Relaxed structures from a DFT study of these cases:
- atomic O on the Ru/Si-terminated CsCl-type RuSi(110) surface; 1.4 O atoms/nm²
- subsurface interstitial O under the Ru/Si-terminated CsCl-type RuSi(110) surface; 1.4 O atoms/nm²
- inward diffusion of O at the Ru/Si-terminated CsCl-type RuSi(110) surface; 1.4 O atoms/nm²
- outward diffusion of O at the Ru/Si-terminated CsCl-type RuSi(110) surface; 1.4 O atoms/nm²
- the transition state for diffusion of O into the Ru/Si-terminated CsCl-type RuSi(110) surface; 1.4 O atoms/nm²

They can include metastable forms, forms that only their symmetry keeps from distorting, and reference structures, such as a clean host or a free molecule. Many lattices were held, and may come from another functional. Learned potentials proposed many of the starting structures, and made any amorphous part.

A slab (1 O, 36 Ru and 36 Si atoms), relaxed in rev-vdW-DF2 with the first 24 atoms held:
73
Lattice="8.7915 0 0 -2.9305 8.2887 0 0 0 23.9" pbc="T T F"
Ru 4.396 0 5.5
Si 1.954 0.691 5.5
Ru -0.488 1.381 5.5
Si 5.861 2.072 5.5
Ru 3.419 2.763 5.5
Si 0.977 3.454 5.5
Ru -1.465 4.144 5.5
Si 4.884 4.835 5.5
Ru 2.442 5.526 5.5
Si 0 6.216 5.5
Ru -2.442 6.907 5.5
Si 3.907 7.598 5.5
Si 0 0 7.572
Ru 6.349 0.691 7.572
Si 3.907 1.381 7.572
Ru 1.465 2.072 7.572
Si -0.977 2.763 7.572
Ru 5.373 3.454 7.572
Si 2.93 4.144 7.572
Ru 0.488 4.835 7.572
Si -1.954 5.526 7.572
Ru 4.396 6.216 7.572
Si 1.954 6.907 7.572
Ru -0.489 7.598 7.572
Si 1.955 0.692 9.642
Ru 8.301 1.38 9.637
Si 5.859 2.072 9.645
Ru 3.423 2.764 9.631
Si 0.979 3.455 9.642
Ru 7.322 4.143 9.632
Si 4.883 4.837 9.643
Ru 2.44 5.525 9.624
Si 0.001 6.216 9.641
Ru -2.435 6.911 9.631
Si 3.904 7.595 9.643
Ru 1.458 8.287 9.629
Ru 6.326 0.683 11.697
Si 3.909 1.384 11.73
Ru 1.478 2.077 11.704
Si -0.971 2.768 11.728
Ru 5.372 3.452 11.71
Si 2.936 4.141 11.729
Ru 0.489 4.838 11.69
Si 6.836 5.526 11.722
Ru 4.392 6.213 11.685
Si 1.954 6.911 11.728
Ru -0.484 7.602 11.715
Si 5.854 8.285 11.722
Ru 8.295 1.368 13.702
Ru -1.449 4.164 13.73
Ru 2.447 5.533 13.718
Ru 6.32 6.897 13.722
Ru 4.393 0.019 13.79
Si 1.922 0.68 13.814
Si 5.874 2.076 13.811
Ru 3.435 2.758 13.777
Si 0.977 3.462 13.814
Si 4.89 4.832 13.841
Si 0.004 6.21 13.818
Si 3.912 7.597 13.838
Ru 6.447 0.755 15.776
Ru 1.418 2.077 15.75
Ru 5.492 3.45 15.777
Ru 0.53 4.858 15.764
Ru 4.371 6.199 15.776
Ru -0.556 7.543 15.755
Si 8.768 0 15.948
Si -0.905 2.848 15.937
Si 2.946 4.119 15.897
Si 1.962 6.942 15.897
Si 3.629 1.259 16.011
Si 6.835 5.469 15.983
O 4.901 1.718 16.973

A slab (1 O, 36 Ru and 36 Si atoms), relaxed in rev-vdW-DF2 with the first 24 atoms held:
73
Lattice="8.7915 0 0 -2.9305 8.2887 0 0 0 23.9" pbc="T T F"
Ru 4.396 0 5.5
Si 1.954 0.691 5.5
Ru -0.488 1.381 5.5
Si 5.861 2.072 5.5
Ru 3.419 2.763 5.5
Si 0.977 3.454 5.5
Ru -1.465 4.144 5.5
Si 4.884 4.835 5.5
Ru 2.442 5.526 5.5
Si 0 6.216 5.5
Ru -2.442 6.907 5.5
Si 3.907 7.598 5.5
Si 0 0 7.572
Ru 6.349 0.691 7.572
Si 3.907 1.381 7.572
Ru 1.465 2.072 7.572
Si -0.977 2.763 7.572
Ru 5.373 3.454 7.572
Si 2.93 4.144 7.572
Ru 0.488 4.835 7.572
Si -1.954 5.526 7.572
Ru 4.396 6.216 7.572
Si 1.954 6.907 7.572
Ru -0.489 7.598 7.572
Ru 4.396 0 9.622
Si 1.955 0.69 9.643
Ru 8.296 1.379 9.625
Si 5.861 2.07 9.645
Ru 3.43 2.768 9.632
Si 0.975 3.451 9.645
Ru -1.465 4.144 9.635
Si 4.886 4.837 9.645
Ru 2.431 5.52 9.632
Si 0 6.219 9.645
Ru -2.435 6.91 9.625
Si 3.906 7.598 9.643
Si 0.001 -0.001 11.719
Ru 6.333 0.689 11.697
Si 3.901 1.38 11.728
Ru 1.461 2.072 11.676
Si -0.976 2.762 11.727
Ru 5.387 3.458 11.718
Si 2.931 4.143 11.73
Ru 0.475 4.831 11.718
Si -1.953 5.526 11.727
Ru 4.401 6.217 11.676
Si 1.961 6.907 11.728
Ru -0.47 7.6 11.696
Ru 8.298 1.374 13.692
Ru 3.389 2.745 13.718
Ru 2.475 5.539 13.717
Ru -2.436 6.914 13.691
Si 1.943 0.688 13.827
Si 5.86 2.063 13.827
Si 0.978 3.448 13.825
Ru -1.465 4.144 13.819
Si 4.884 4.839 13.826
Si 0.002 6.224 13.827
Si 3.92 7.599 13.827
Ru 1.466 8.286 13.755
Ru 5.231 3.397 15.75
Ru 0.633 4.892 15.749
Ru 6.384 0.718 15.769
Ru 1.394 2.068 15.766
Ru 4.469 6.22 15.766
Ru -0.521 7.57 15.77
Si 0.001 0.001 15.912
Si 3.856 1.348 15.947
Si 2.006 6.941 15.948
Si -0.994 2.82 16.002
Si 2.933 4.144 15.956
Si 6.858 5.466 16.001
O 7.3 4.133 17.1

A slab (1 O, 36 Ru and 36 Si atoms), relaxed in rev-vdW-DF2 with the first 24 atoms held:
73
Lattice="8.7915 0 0 -2.9305 8.2887 0 0 0 23.9" pbc="T T F"
Ru 4.396 0 5.5
Si 1.954 0.691 5.5
Ru -0.488 1.381 5.5
Si 5.861 2.072 5.5
Ru 3.419 2.763 5.5
Si 0.977 3.454 5.5
Ru -1.465 4.144 5.5
Si 4.884 4.835 5.5
Ru 2.442 5.526 5.5
Si 0 6.216 5.5
Ru -2.442 6.907 5.5
Si 3.907 7.598 5.5
Si 0 0 7.572
Ru 6.349 0.691 7.572
Si 3.907 1.381 7.572
Ru 1.465 2.072 7.572
Si -0.977 2.763 7.572
Ru 5.373 3.454 7.572
Si 2.93 4.144 7.572
Ru 0.488 4.835 7.572
Si -1.954 5.526 7.572
Ru 4.396 6.216 7.572
Si 1.954 6.907 7.572
Ru -0.489 7.598 7.572
Si 5.858 2.091 9.618
Ru 3.418 2.76 9.636
Ru -1.442 4.172 9.624
Ru 2.46 5.513 9.637
Ru -2.432 6.928 9.65
Si 3.902 7.574 9.619
Ru 1.418 8.255 9.561
Si 1.959 0.707 9.664
Ru 8.288 1.399 9.673
Si 0.99 3.447 9.662
Si 4.899 4.855 9.664
Si 0.009 6.226 9.658
Ru 6.2 0.603 11.507
Ru 5.399 3.509 11.649
Si 3.91 1.409 11.743
Si -0.926 2.902 11.704
Ru 0.529 4.867 11.731
Ru 4.418 6.247 11.733
Si 1.972 6.895 11.717
Ru -0.437 7.624 11.744
Si -2.859 8.284 11.729
Ru 1.456 2.083 11.751
Si 2.96 4.168 11.757
Si -1.936 5.561 11.789
O 7.166 1.741 12.905
Ru 3.519 2.82 13.712
Ru 4.505 0.033 13.756
Ru -1.369 4.289 13.844
Ru 2.485 5.555 13.788
Ru -2.418 7.011 13.767
Si 4.994 4.878 13.881
Si 0.083 6.242 13.886
Si 3.976 7.53 13.925
Si 2.156 0.727 13.975
Si 5.821 2.111 14.009
Si 1.155 3.515 14.013
Ru -0.062 1.517 14.166
Ru 6.535 0.699 15.825
Ru -0.382 7.556 15.836
Ru 5.463 3.471 15.855
Ru 0.582 4.859 15.896
Ru 4.492 6.227 15.853
Ru 1.907 2.135 16.022
Si 3.043 4.28 16.046
Si -1.882 5.542 16.045
Si 0.205 0.038 16.098
Si 4.148 1.216 16.137
Si -0.859 2.831 16.091
Si 2.073 6.949 16.081

A slab (1 O, 36 Ru and 36 Si atoms), relaxed in rev-vdW-DF2 with the first 24 atoms held:
73
Lattice="8.7915 0 0 -2.9305 8.2887 0 0 0 23.9" pbc="T T F"
Ru 4.396 0 5.5
Si 1.954 0.691 5.5
Ru -0.488 1.381 5.5
Si 5.861 2.072 5.5
Ru 3.419 2.763 5.5
Si 0.977 3.454 5.5
Ru -1.465 4.144 5.5
Si 4.884 4.835 5.5
Ru 2.442 5.526 5.5
Si 0 6.216 5.5
Ru -2.442 6.907 5.5
Si 3.907 7.598 5.5
Si 0 0 7.572
Ru 6.349 0.691 7.572
Si 3.907 1.381 7.572
Ru 1.465 2.072 7.572
Si -0.977 2.763 7.572
Ru 5.373 3.454 7.572
Si 2.93 4.144 7.572
Ru 0.488 4.835 7.572
Si -1.954 5.526 7.572
Ru 4.396 6.216 7.572
Si 1.954 6.907 7.572
Ru -0.489 7.598 7.572
Ru -0.427 1.378 9.558
Si 5.856 2.085 9.621
Ru 3.394 2.769 9.643
Ru 7.317 4.14 9.632
Ru 2.411 5.525 9.638
Ru -2.437 6.89 9.644
Si 3.925 7.575 9.615
Ru 4.399 0.021 9.666
Si 1.949 0.68 9.656
Si 0.955 3.444 9.656
Si 4.863 4.837 9.669
Si -0.007 6.23 9.672
Ru 6.531 0.704 11.502
Si 3.764 1.454 11.718
Ru 1.396 2.066 11.738
Si 7.783 2.777 11.733
Ru 5.338 3.48 11.683
Ru 0.434 4.823 11.743
Ru 4.339 6.213 11.708
Si 1.911 6.851 11.721
Ru -0.476 7.613 11.744
Si -2.916 8.263 11.733
Si 2.888 4.166 11.789
Si 6.795 5.521 11.756
O 5.057 0.974 12.883
Ru 6.281 6.879 13.722
Ru 8.188 1.348 13.759
Ru 3.23 2.826 13.832
Ru 7.243 4.121 13.775
Ru 2.362 5.613 13.783
Si 0.87 3.419 13.888
Si 4.775 4.796 13.884
Si 3.906 7.511 13.947
Si 1.756 0.642 13.993
Si 5.842 2.139 13.975
Si -0.155 6.138 13.991
Ru 1.04 8.15 14.166
Ru 6.187 0.627 15.821
Ru 5.257 3.382 15.847
Ru 0.442 4.759 15.848
Ru 1.33 2.041 15.875
Ru 4.366 6.153 15.856
Si 8.583 0.053 16.046
Si 2.856 4.111 16.046
Ru -0.868 7.431 16.035
Si 3.72 1.339 16.122
Si 7.689 2.694 16.117
Si 6.758 5.314 16.106
Si 1.824 6.817 16.067

A slab (1 O, 36 Ru and 36 Si atoms), relaxed in rev-vdW-DF2 with the first 24 atoms held:
73
Lattice="8.7915 0 0 -2.9305 8.2887 0 0 0 23.9" pbc="T T F"
Ru 4.396 0 5.5
Si 1.954 0.691 5.5
Ru -0.488 1.381 5.5
Si 5.861 2.072 5.5
Ru 3.419 2.763 5.5
Si 0.977 3.454 5.5
Ru -1.465 4.144 5.5
Si 4.884 4.835 5.5
Ru 2.442 5.526 5.5
Si 0 6.216 5.5
Ru -2.442 6.907 5.5
Si 3.907 7.598 5.5
Si 0 0 7.572
Ru 6.349 0.691 7.572
Si 3.907 1.381 7.572
Ru 1.465 2.072 7.572
Si -0.977 2.763 7.572
Ru 5.373 3.454 7.572
Si 2.93 4.144 7.572
Ru 0.488 4.835 7.572
Si -1.954 5.526 7.572
Ru 4.396 6.216 7.572
Si 1.954 6.907 7.572
Ru -0.489 7.598 7.572
Ru -0.437 1.397 9.55
Si 5.859 2.092 9.6
Ru 3.414 2.761 9.638
Ru 2.416 5.514 9.641
Si 3.915 7.577 9.6
Ru 1.444 8.28 9.646
Si 1.948 0.685 9.663
Si 0.967 3.442 9.663
Ru 7.312 4.148 9.653
Si 4.866 4.828 9.692
Si -0.01 6.226 9.676
Ru 6.347 6.898 9.654
Ru 6.488 0.737 11.451
Si 3.829 1.4 11.725
Ru 1.437 2.072 11.717
Si 7.8 2.779 11.743
Ru 5.355 3.41 11.735
Ru 4.341 6.227 11.708
Si 1.91 6.844 11.727
Ru -0.483 7.601 11.748
Si 2.912 4.139 11.794
Ru 0.447 4.82 11.755
Si 6.788 5.512 11.778
Si -2.921 8.27 11.756
O 5.773 0.479 13.306
Ru -0.478 1.403 13.765
Ru 3.388 2.708 13.79
Ru 7.26 4.115 13.804
Ru 2.4 5.554 13.8
Ru 6.261 6.882 13.752
Si 0.941 3.441 13.899
Si 4.806 4.799 13.916
Si 1.806 0.652 13.997
Si 5.811 2.134 14.034
Si -0.151 6.154 13.976
Si 3.917 7.527 14.056
Ru 1.1 8.155 14.127
Ru 1.433 2.101 15.878
Ru 5.296 3.431 15.903
Ru 0.457 4.799 15.851
Ru 4.36 6.175 15.905
Ru 6.285 0.682 15.997
Ru -0.813 7.493 16.011
Si 8.651 0.104 16.12
Si 3.783 1.352 16.122
Si 7.754 2.732 16.114
Si 2.889 4.144 16.062
Si 6.783 5.381 16.084
Si 1.874 6.843 16.102

A slab (1 O, 36 Ru and 36 Si atoms), relaxed in rev-vdW-DF2 with the first 24 atoms held:
73
Lattice="8.7915 0 0 -2.9305 8.2887 0 0 0 23.9" pbc="T T F"
Ru 4.396 0 5.5
Si 1.954 0.691 5.5
Ru -0.488 1.381 5.5
Si 5.861 2.072 5.5
Ru 3.419 2.763 5.5
Si 0.977 3.454 5.5
Ru -1.465 4.144 5.5
Si 4.884 4.835 5.5
Ru 2.442 5.526 5.5
Si 0 6.216 5.5
Ru -2.442 6.907 5.5
Si 3.907 7.598 5.5
Si 0 0 7.572
Ru 6.349 0.691 7.572
Si 3.907 1.381 7.572
Ru 1.465 2.072 7.572
Si -0.977 2.763 7.572
Ru 5.373 3.454 7.572
Si 2.93 4.144 7.572
Ru 0.488 4.835 7.572
Si -1.954 5.526 7.572
Ru 4.396 6.216 7.572
Si 1.954 6.907 7.572
Ru -0.489 7.598 7.572
Ru 4.422 0.01 9.637
Si 0.968 3.435 9.63
Ru 7.251 4.117 9.569
Ru 2.431 5.521 9.6
Si -0.011 6.232 9.628
Ru -2.411 6.925 9.626
Si 1.973 0.695 9.687
Ru -0.47 1.378 9.652
Si 5.869 2.075 9.665
Ru 3.429 2.766 9.65
Si 4.886 4.855 9.662
Si 3.927 7.581 9.671
Ru 0.262 4.759 11.538
Ru 1.484 2.116 11.743
Si 7.804 2.744 11.748
Si 3.052 4.089 11.716
Ru 4.494 6.251 11.722
Si 2.007 7.028 11.711
Ru -0.419 7.59 11.72
Si 0.046 0.023 11.778
Ru 6.386 0.704 11.751
Si 3.926 1.383 11.81
Ru 5.405 3.455 11.753
Si 6.821 5.536 11.763
O 1.988 5.366 12.404
Ru -0.447 1.402 13.801
Ru 3.453 2.805 13.801
Ru -1.398 4.164 13.803
Ru -2.364 6.954 13.754
Ru 1.523 8.251 13.818
Si 2.032 0.727 13.933
Si 5.9 2.093 13.906
Si 1.023 3.395 13.948
Si 5.058 4.88 14.008
Si -0.012 6.294 13.975
Si 4.054 7.659 14.017
Ru 2.828 5.649 14.196
Ru 0.616 4.865 15.818
Ru 6.378 0.737 15.875
Ru 1.532 2.118 15.883
Ru 5.426 3.44 15.875
Ru -0.45 7.639 15.897
Si 0.071 0.181 16.1
Si 3.942 1.401 16.076
Si -0.902 2.821 16.077
Si -1.767 5.42 16.075
Ru 4.773 6.339 16.056
Si 2.073 6.954 16.12
Si 3.083 4.228 16.164

A slab (1 O, 36 Ru and 36 Si atoms), relaxed in rev-vdW-DF2 with the first 24 atoms held:
73
Lattice="8.7915 0 0 -2.9305 8.2887 0 0 0 23.9" pbc="T T F"
Ru 4.396 0 5.5
Si 1.954 0.691 5.5
Ru -0.488 1.381 5.5
Si 5.861 2.072 5.5
Ru 3.419 2.763 5.5
Si 0.977 3.454 5.5
Ru -1.465 4.144 5.5
Si 4.884 4.835 5.5
Ru 2.442 5.526 5.5
Si 0 6.216 5.5
Ru -2.442 6.907 5.5
Si 3.907 7.598 5.5
Si 0 0 7.572
Ru 6.349 0.691 7.572
Si 3.907 1.381 7.572
Ru 1.465 2.072 7.572
Si -0.977 2.763 7.572
Ru 5.373 3.454 7.572
Si 2.93 4.144 7.572
Ru 0.488 4.835 7.572
Si -1.954 5.526 7.572
Ru 4.396 6.216 7.572
Si 1.954 6.907 7.572
Ru -0.489 7.598 7.572
Si 1.953 0.694 9.646
Ru -0.48 1.385 9.624
Si 5.86 2.073 9.644
Ru 3.419 2.763 9.62
Si 0.977 3.454 9.643
Ru 7.316 4.142 9.624
Si 4.884 4.833 9.646
Ru 2.454 5.532 9.63
Si -0.003 6.214 9.644
Ru -2.443 6.908 9.636
Si 3.908 7.6 9.646
Ru 1.452 8.283 9.633
Ru 6.358 0.692 11.674
Si 3.915 1.384 11.728
Ru 1.485 2.075 11.695
Si -0.975 2.76 11.722
Ru 5.354 3.452 11.697
Si 2.922 4.142 11.727
Ru 0.481 4.836 11.668
Si 6.836 5.526 11.732
Ru 4.406 6.22 11.718
Si 1.953 6.903 11.728
Ru -0.504 7.594 11.723
Si 5.861 8.286 11.729
Ru 4.437 0.012 13.707
Ru -0.476 1.385 13.693
Ru 7.327 4.133 13.689
Ru 2.398 5.499 13.718
Si 1.95 0.7 13.825
Si 5.875 2.073 13.831
Ru 3.425 2.757 13.759
Si 0.964 3.45 13.832
Si 4.875 4.825 13.831
Si -0.008 6.208 13.826
Ru 6.335 6.896 13.824
Si 3.901 7.597 13.827
Ru -0.35 7.66 15.738
Ru 6.429 0.693 15.763
Ru 1.442 2.049 15.778
Ru 5.419 3.488 15.768
Ru 0.408 4.835 15.777
Ru 4.241 6.157 15.752
Si -0.968 2.756 15.905
Si 2.868 4.116 15.938
Si 1.951 6.904 15.949
Si 3.961 1.422 15.95
Si -1.978 5.616 16.039
Si -2.899 8.216 16.039
O 6.007 6.789 17.118

A slab (1 O, 36 Ru and 36 Si atoms), relaxed in rev-vdW-DF2 with the first 24 atoms held:
73
Lattice="8.7915 0 0 -2.9305 8.2887 0 0 0 23.9" pbc="T T F"
Ru 4.396 0 5.5
Si 1.954 0.691 5.5
Ru -0.488 1.381 5.5
Si 5.861 2.072 5.5
Ru 3.419 2.763 5.5
Si 0.977 3.454 5.5
Ru -1.465 4.144 5.5
Si 4.884 4.835 5.5
Ru 2.442 5.526 5.5
Si 0 6.216 5.5
Ru -2.442 6.907 5.5
Si 3.907 7.598 5.5
Si 0 0 7.572
Ru 6.349 0.691 7.572
Si 3.907 1.381 7.572
Ru 1.465 2.072 7.572
Si -0.977 2.763 7.572
Ru 5.373 3.454 7.572
Si 2.93 4.144 7.572
Ru 0.488 4.835 7.572
Si -1.954 5.526 7.572
Ru 4.396 6.216 7.572
Si 1.954 6.907 7.572
Ru -0.489 7.598 7.572
Ru 4.397 0.003 9.623
Si 1.954 0.691 9.645
Ru -0.487 1.386 9.629
Si 5.861 2.071 9.646
Ru 3.416 2.764 9.628
Si 0.975 3.456 9.646
Ru 7.323 4.148 9.63
Si 4.881 4.835 9.645
Ru 2.445 5.53 9.628
Si 0.003 6.219 9.644
Ru -2.44 6.912 9.629
Si 3.908 7.603 9.647
Ru 6.348 0.694 11.693
Si 3.911 1.379 11.726
Ru 1.465 2.074 11.699
Si 7.806 2.774 11.736
Ru 5.362 3.453 11.694
Si 2.929 4.14 11.73
Ru 0.494 4.842 11.693
Si -1.953 5.524 11.709
Ru 4.401 6.216 11.693
Si 1.955 6.906 11.728
Ru -0.474 7.602 11.693
Si -2.926 8.276 11.74
Ru 8.292 1.374 13.727
Ru 3.42 2.738 13.742
Ru 7.329 4.128 13.707
Ru 2.444 5.522 13.73
Ru -2.427 6.924 13.713
Ru 1.481 8.273 13.739
Si 1.949 0.706 13.82
Si 5.851 2.077 13.845
Si 0.971 3.448 13.812
Si 4.908 4.851 13.822
Si 3.911 7.603 13.843
Si -0.02 6.217 13.855
Ru 6.374 0.723 15.782
Ru 1.413 2.066 15.762
Ru 5.275 3.485 15.787
Ru 0.502 4.854 15.78
Ru 4.345 6.161 15.775
Ru -0.436 7.652 15.791
Si 5.871 8.223 15.847
Si 7.779 2.842 15.854
Si 2.843 4.094 15.933
Si 2.014 6.907 15.892
Si 3.909 1.468 15.991
Si -1.437 5.748 16.718
O 5.839 5.2 17.042

A slab (1 O, 36 Ru and 36 Si atoms), relaxed in rev-vdW-DF2 with the first 24 atoms held:
73
Lattice="8.7915 0 0 -2.9305 8.2887 0 0 0 23.9" pbc="T T F"
Ru 4.396 0 5.5
Si 1.954 0.691 5.5
Ru -0.488 1.381 5.5
Si 5.861 2.072 5.5
Ru 3.419 2.763 5.5
Si 0.977 3.454 5.5
Ru -1.465 4.144 5.5
Si 4.884 4.835 5.5
Ru 2.442 5.526 5.5
Si 0 6.216 5.5
Ru -2.442 6.907 5.5
Si 3.907 7.598 5.5
Si 0 0 7.572
Ru 6.349 0.691 7.572
Si 3.907 1.381 7.572
Ru 1.465 2.072 7.572
Si -0.977 2.763 7.572
Ru 5.373 3.454 7.572
Si 2.93 4.144 7.572
Ru 0.488 4.835 7.572
Si -1.954 5.526 7.572
Ru 4.396 6.216 7.572
Si 1.954 6.907 7.572
Ru -0.489 7.598 7.572
Ru 8.295 1.386 9.641
Ru 3.405 2.756 9.619
Ru 7.316 4.137 9.626
Si 4.892 4.838 9.642
Ru 2.448 5.529 9.613
Ru -2.411 6.919 9.588
Si 3.92 7.596 9.644
Ru 1.457 8.282 9.641
Si 1.947 0.689 9.662
Si 5.853 2.072 9.651
Si 0.975 3.456 9.657
Si -0.005 6.214 9.655
Ru 4.474 6.241 11.616
Si 8.784 -0.001 11.74
Ru 6.332 0.687 11.711
Ru 1.473 2.075 11.711
Si -0.979 2.777 11.746
Ru 5.339 3.43 11.674
Si 2.942 4.129 11.699
Ru 0.507 4.843 11.671
Si 6.837 5.515 11.737
Si 1.945 6.917 11.706
Ru -0.53 7.584 11.721
Si 3.895 1.373 11.751
Ru 2.616 5.574 13.563
Ru 8.302 1.361 13.73
Ru 7.265 4.135 13.677
Ru 1.417 8.249 13.743
Si 5.849 2.058 13.843
Ru 3.415 2.776 13.772
Ru 6.278 6.896 13.796
Si 3.895 7.604 13.817
Si 1.938 0.702 13.861
Si 0.912 3.413 13.912
Si 4.888 4.838 13.878
Si -0.096 6.238 13.913
O 0.966 5.032 14.732
Ru 6.32 0.662 15.76
Ru 1.466 2.08 15.831
Ru 5.453 3.443 15.795
Ru 4.158 6.194 15.824
Ru -0.561 7.62 15.836
Si 3.906 1.395 15.978
Si 3.096 3.95 16.04
Si 5.789 8.285 16.007
Ru -0.389 4.553 16.217
Si 6.474 5.769 16.176
Si 1.826 7.154 16.202
Si 7.779 2.386 16.373

A slab (1 O, 36 Ru and 36 Si atoms), relaxed in rev-vdW-DF2 with the first 24 atoms held:
73
Lattice="8.7915 0 0 -2.9305 8.2887 0 0 0 23.9" pbc="T T F"
Ru 4.396 0 5.5
Si 1.954 0.691 5.5
Ru -0.488 1.381 5.5
Si 5.861 2.072 5.5
Ru 3.419 2.763 5.5
Si 0.977 3.454 5.5
Ru -1.465 4.144 5.5
Si 4.884 4.835 5.5
Ru 2.442 5.526 5.5
Si 0 6.216 5.5
Ru -2.442 6.907 5.5
Si 3.907 7.598 5.5
Si 0 0 7.572
Ru 6.349 0.691 7.572
Si 3.907 1.381 7.572
Ru 1.465 2.072 7.572
Si -0.977 2.763 7.572
Ru 5.373 3.454 7.572
Si 2.93 4.144 7.572
Ru 0.488 4.835 7.572
Si -1.954 5.526 7.572
Ru 4.396 6.216 7.572
Si 1.954 6.907 7.572
Ru -0.489 7.598 7.572
Ru 4.422 0.011 9.64
Ru 3.426 2.765 9.64
Si 0.979 3.434 9.601
Ru 7.274 4.127 9.553
Ru 2.464 5.534 9.647
Si -0.007 6.237 9.601
Si 1.972 0.697 9.693
Ru -0.474 1.377 9.652
Si 5.871 2.083 9.664
Si 4.89 4.84 9.663
Ru -2.44 6.915 9.653
Si 3.918 7.59 9.675
Ru 0.349 4.787 11.453
Ru 1.482 2.114 11.733
Si -0.963 2.746 11.745
Ru 5.4 3.453 11.722
Si 3.006 4.126 11.726
Ru 4.391 6.214 11.748
Si 1.998 6.97 11.726
Ru -0.432 7.585 11.707
Si 0.051 0.014 11.777
Ru 6.39 0.706 11.755
Si 3.925 1.385 11.793
Si 6.828 5.544 11.756
O 1.064 5.045 13.308
Ru -2.353 6.935 13.748
Ru -0.424 1.411 13.802
Ru 3.445 2.819 13.791
Ru 7.314 4.126 13.772
Ru 1.511 8.258 13.799
Si 2.032 0.726 13.917
Si 5.897 2.084 13.897
Si 1.025 3.391 14.038
Si 5.031 4.875 13.998
Si 4.062 7.653 13.976
Ru 2.808 5.656 14.128
Si -0.01 6.284 14.053
Ru 6.381 0.722 15.85
Ru 1.54 2.088 15.905
Ru 5.4 3.418 15.88
Ru -0.45 7.635 15.904
Ru 0.552 4.84 16.001
Ru 4.725 6.318 16.01
Si 0.055 0.142 16.087
Si 3.948 1.376 16.072
Si -0.918 2.793 16.111
Si 3.054 4.169 16.117
Si -1.812 5.418 16.127
Si 2.03 6.971 16.1

A slab (1 O, 36 Ru and 36 Si atoms), relaxed in rev-vdW-DF2 with the first 24 atoms held:
73
Lattice="8.7915 0 0 -2.9305 8.2887 0 0 0 23.9" pbc="T T F"
Ru 4.396 0 5.5
Si 1.954 0.691 5.5
Ru -0.488 1.381 5.5
Si 5.861 2.072 5.5
Ru 3.419 2.763 5.5
Si 0.977 3.454 5.5
Ru -1.465 4.144 5.5
Si 4.884 4.835 5.5
Ru 2.442 5.526 5.5
Si 0 6.216 5.5
Ru -2.442 6.907 5.5
Si 3.907 7.598 5.5
Si 0 0 7.572
Ru 6.349 0.691 7.572
Si 3.907 1.381 7.572
Ru 1.465 2.072 7.572
Si -0.977 2.763 7.572
Ru 5.373 3.454 7.572
Si 2.93 4.144 7.572
Ru 0.488 4.835 7.572
Si -1.954 5.526 7.572
Ru 4.396 6.216 7.572
Si 1.954 6.907 7.572
Ru -0.489 7.598 7.572
Ru 8.296 1.385 9.641
Ru 3.405 2.755 9.62
Ru 7.316 4.137 9.626
Si 4.892 4.838 9.641
Ru 2.448 5.528 9.614
Ru -2.411 6.919 9.589
Si 3.92 7.596 9.644
Ru 1.458 8.283 9.643
Si 1.947 0.688 9.662
Si 5.854 2.073 9.651
Si 0.974 3.455 9.657
Si -0.005 6.214 9.654
Ru 4.474 6.241 11.615
Si 8.782 0 11.739
Ru 6.336 0.688 11.713
Ru 1.473 2.071 11.713
Si -0.982 2.783 11.749
Ru 5.34 3.43 11.674
Si 2.944 4.129 11.698
Ru 0.508 4.841 11.671
Si 6.836 5.518 11.736
Si 1.944 6.918 11.706
Ru -0.531 7.582 11.722
Si 3.896 1.373 11.751
Ru 2.617 5.573 13.563
Ru 8.299 1.379 13.736
Ru 7.261 4.148 13.681
Ru 1.417 8.248 13.741
Si 5.847 2.06 13.842
Ru 3.417 2.776 13.77
Ru 6.269 6.908 13.796
Si 3.892 7.608 13.818
Si 1.938 0.704 13.859
Si 0.92 3.414 13.901
Si 4.888 4.841 13.877
Si -0.1 6.237 13.921
O 0.965 5.022 14.728
Ru 6.316 0.659 15.759
Ru 1.472 2.082 15.829
Ru 5.452 3.45 15.795
Ru 4.149 6.196 15.826
Ru -0.563 7.627 15.834
Si 3.912 1.395 15.981
Si 3.095 3.952 16.038
Si 5.787 8.284 16.018
Ru -0.392 4.583 16.227
Si 6.463 5.778 16.192
Si 1.816 7.145 16.207
Si 7.785 2.405 16.294
